Relaxed structures from a DFT study of Si vacancy in TiSi (Pnma)

They can include metastable forms and reference structures, such as a clean host or a free molecule. Learned potentials proposed many of the starting structures, and made any amorphous part.

A periodic cell (Si47Ti48), relaxed in r2SCAN:
95
Lattice="6.5063 0 9.9791 6.5063 0 -9.9791 6.5063 10.8941 0" pbc="T T T"
Si 12.732 9.994 -8.197
Ti 10.905 8.172 -8.125
Ti 8.617 2.736 -6.846
Ti 8.615 6.349 -6.84
Si 13.304 8.178 -6.757
Si 6.844 0.907 -6.743
Si 10.041 4.525 -5.696
Si 10.039 8.176 -5.712
Ti 5.353 2.713 -5.632
Ti 11.862 6.355 -5.631
Ti 11.859 9.996 -5.632
Si 9.518 2.636 -4.365
Si 16.024 10.073 -4.366
Ti 7.633 0.907 -4.346
Ti 7.671 4.517 -4.341
Si 9.474 6.356 -4.27
Ti 14.178 8.193 -4.341
Si 9.467 9.989 -4.269
Si 6.216 2.72 -3.218
Si 6.22 6.35 -3.219
Si 12.726 6.359 -3.219
Si 12.722 9.989 -3.218
Ti 4.392 0.907 -3.13
Ti 10.916 0.907 -3.126
Ti 10.894 4.529 -3.138
Ti 10.901 8.172 -3.136
Ti 8.627 2.728 -1.884
Ti 8.616 6.349 -1.856
Ti 15.123 6.36 -1.856
Ti 8.616 9.985 -1.854
Ti 15.133 9.981 -1.884
Si 6.801 0.907 -1.776
Si 6.793 4.535 -1.773
Si 13.299 4.542 -1.773
Si 6.793 8.168 -1.773
Si 13.299 8.174 -1.773
Si 3.541 0.907 -0.718
Si 10.039 0.907 -0.727
Si 3.539 4.539 -0.721
Si 10.045 4.537 -0.722
Si 10.045 8.17 -0.721
Si 16.551 8.172 -0.723
Ti 5.361 2.72 -0.637
Ti 11.87 2.721 -0.638
Ti 5.362 6.354 -0.641
Ti 11.869 6.355 -0.641
Ti 11.867 9.99 -0.638
Ti 18.376 9.988 -0.638
Ti 1.156 0.907 0.646
Ti 7.645 0.907 0.644
Ti 7.649 4.541 0.641
Ti 14.159 4.533 0.647
Ti 7.653 8.176 0.646
Ti 14.156 8.168 0.641
Si 2.974 2.723 0.723
Si 9.469 2.721 0.716
Si 9.475 6.355 0.722
Si 15.981 6.354 0.722
Si 9.48 9.986 0.723
Si 15.975 9.988 0.716
Ti 4.4 0.907 1.846
Si 6.219 2.726 1.772
Si 12.733 2.715 1.782
Si 6.221 6.358 1.776
Si 12.727 6.351 1.776
Si 12.725 9.983 1.772
Ti 10.902 0.908 1.856
Ti 4.399 4.536 1.864
Ti 10.905 4.537 1.854
Ti 10.905 8.173 1.864
Ti 8.603 2.714 3.132
Ti 8.615 6.359 3.139
Ti 8.617 9.973 3.133
Ti 15.109 9.995 3.132
Si 6.741 0.907 3.228
Si 6.795 4.541 3.22
Si 13.304 4.531 3.222
Si 13.301 8.168 3.22
Si 10.035 0.907 4.266
Si 10.039 4.533 4.268
Ti 11.862 6.354 4.348
Si 10.041 8.184 4.283
Ti 5.372 2.743 4.351
Ti 11.878 9.966 4.35
Ti 7.634 0.907 5.623
Ti 7.647 4.54 5.629
Ti 14.153 8.17 5.629
Si 9.467 2.72 5.71
Si 9.474 6.354 5.709
Si 6.22 2.726 6.765
Ti 10.901 4.537 6.843
Ti 10.894 8.18 6.841
Si 12.726 9.983 6.765
Ti 8.616 2.724 8.125
Si 6.794 0.907 8.206
